Relaxed crystal structures

SiB4O8 (Cc), relaxed in r2SCAN:
{"group": "Cc", "cell": {"a": 12.639, "b": 4.716, "c": 8.328, "beta": 108.9}, "sites": [["Si", "4a", 0.0581, 0.8147, 0.3528], ["B", "4a", 0.759, 0.2023, 0.3176], ["B", "4a", 0.7506, 0.4915, 0.0598], ["B", "4a", 0.3595, 0.1982, 0.3594], ["B", "4a", 0.8637, -0.0029, 0.1191], ["O", "4a", 0.9712, 0.6192, 0.4112], ["O", "4a", 0.1357, 0.0072, 1.0142], ["O", "4a", 0.7945, 0.2355, 0.1634], ["O", "4a", 0.8118, 0.7399, 0.1707], ["O", "4a", 0.9769, 1.0187, 0.2071], ["O", "4a", 0.8373, 0.0141, 0.9314], ["O", "4a", 0.6475, 0.1349, 0.2899], ["O", "4a", 0.7893, 0.4873, 0.4087]]}

SiB4O8 (Pmn21), relaxed in r2SCAN:
{"group": "Pmn2_1", "cell": {"a": 4.941, "b": 6.131, "c": 7.998}, "sites": [["B", "4b", 0.2505, 0.661, 0.6836], ["Si", "2a", 0, 0.0501, 0.6774], ["B", "2a", 0, 0.4215, 0.4597], ["B", "2a", 0, 0.4039, 0.9042], ["O", "2a", 0, 0.2106, 0.5191], ["O", "4b", 0.2514, 0.8843, 0.674], ["O", "4b", 0.2485, 0.4498, 0.0132], ["O", "2a", 0, 0.575, 0.7707], ["O", "2a", 0, 0.1937, 0.8451], ["O", "2a", 0, 0.427, 0.2718]]}

SiB4O8 (Pba2), relaxed in r2SCAN:
{"group": "Pba2", "cell": {"a": 4.44, "b": 11.467, "c": 4.125}, "sites": [["Si", "2a", 0, 0, 0], ["B", "4c", 0.6796, 0.1871, 0.695], ["B", "4c", 0.3343, 0.1903, 0.1881], ["O", "4c", 0.781, 0.0778, 0.7734], ["O", "4c", 0.2072, 0.0821, 0.232], ["O", "4c", 0.3774, 0.2172, 0.8351], ["O", "4c", 0.6393, 0.2108, 0.338]]}

Al4SiO8 (P-4m2), relaxed in r2SCAN:
{"group": "P-4m2", "cell": {"a": 5.573, "c": 3.731}, "sites": [["Si", "1a", 0, 0, 0], ["Al", "4k", 0.2397, 0.5, 0.7527], ["O", "4j", 0.26, 0, 0.2202], ["O", "4k", 0.2763, 0.5, 0.2537]]}

Al4GeO8 (P-4m2), relaxed in r2SCAN:
{"group": "P-4m2", "cell": {"a": 5.679, "c": 3.725}, "sites": [["Ge", "1a", 0, 0, 0], ["Al", "4k", 0.2413, 0.5, 0.7514], ["O", "4j", 0.2721, 0, 0.2356], ["O", "4k", 0.2797, 0.5, 0.2521]]}

Al4GeO8 (P21), relaxed in r2SCAN:
{"group": "P2_1", "cell": {"a": 8.239, "b": 7.743, "c": 14.602, "beta": 110.74}, "sites": [["Al", "2a", 0.7404, 0.0071, 0.8467], ["Al", "2a", 0.7427, 0, 0.0475], ["Al", "2a", 0.7532, -0.0017, 0.2527], ["Al", "2a", 0.7523, -0.0038, 0.4541], ["Al", "2a", 0.7479, -0.0002, 0.6463], ["Ge", "2a", 0.9052, 0.3441, 0.9766], ["Al", "2a", 0.9043, 0.3438, 0.1803], ["Al", "2a", 0.9011, 0.3255, 0.3791], ["Ge", "2a", 0.8937, 0.3403, 0.5839], ["Ge", "2a", 0.5986, 0.6643, 0.9124], ["Al", "2a", 0.5998, 0.6731, 0.1219], ["Al", "2a", 0.6014, 0.6615, 0.3246], ["Al", "2a", 0.5951, 0.6632, 0.5247], ["Al", "2a", 0.0195, 0.2027, 0.8052], ["Al", "2a", 0.477, 0.7947, 0.6904], ["O", "2a", 0.77, 0.5208, 0.9378], ["O", "2a", 0.737, 0.492, 0.5589], ["O", "2a", 0.7959, 0.549, 0.1553], ["O", "2a", 0.7027, 0.4507, 0.3399], ["O", "2a", 0.1269, 0.4058, 0.8303], ["O", "2a", 0.1192, 0.4171, 0.0243], ["O", "2a", 0.1065, 0.4437, 0.2174], ["O", "2a", 0.1031, 0.4222, 0.4178], ["O", "2a", 0.1045, 0.4249, 0.6219], ["O", "2a", 0.372, 0.593, 0.6732], ["O", "2a", 0.3947, 0.5713, 0.8785], ["O", "2a", 0.3932, 0.5811, 0.0788], ["O", "2a", 0.3924, 0.5728, 0.2792], ["O", "2a", 0.3801, 0.5892, 0.4766], ["O", "2a", 0.8839, 0.2095, 0.8782], ["O", "2a", 0.8616, 0.2276, 0.0696], ["O", "2a", 0.8744, 0.2137, 0.2685], ["O", "2a", 0.8859, 0.2137, 0.4814], ["O", "2a", 0.8893, 0.2071, 0.6804], ["O", "2a", 0.6088, 0.7977, 0.819], ["O", "2a", 0.6134, 0.785, 0.0174], ["O", "2a", 0.6285, 0.7847, 0.2305], ["O", "2a", 0.6397, 0.7792, 0.4309], ["O", "2a", 0.6168, 0.7975, 0.6246]]}

Al4GeO8 (P42/nnm), relaxed in r2SCAN:
{"group": "P4_2/nnm", "origin": 1, "cell": {"a": 8.031, "c": 3.728}, "sites": [["Ge", "2a", 0, 0, 0], ["Al", "8l", 0.3707, 0.8707, 0.75], ["O", "8m", 0.1362, 0.1362, 0.2346], ["O", "8k", 0.3899, 0.8899, 0.25]]}
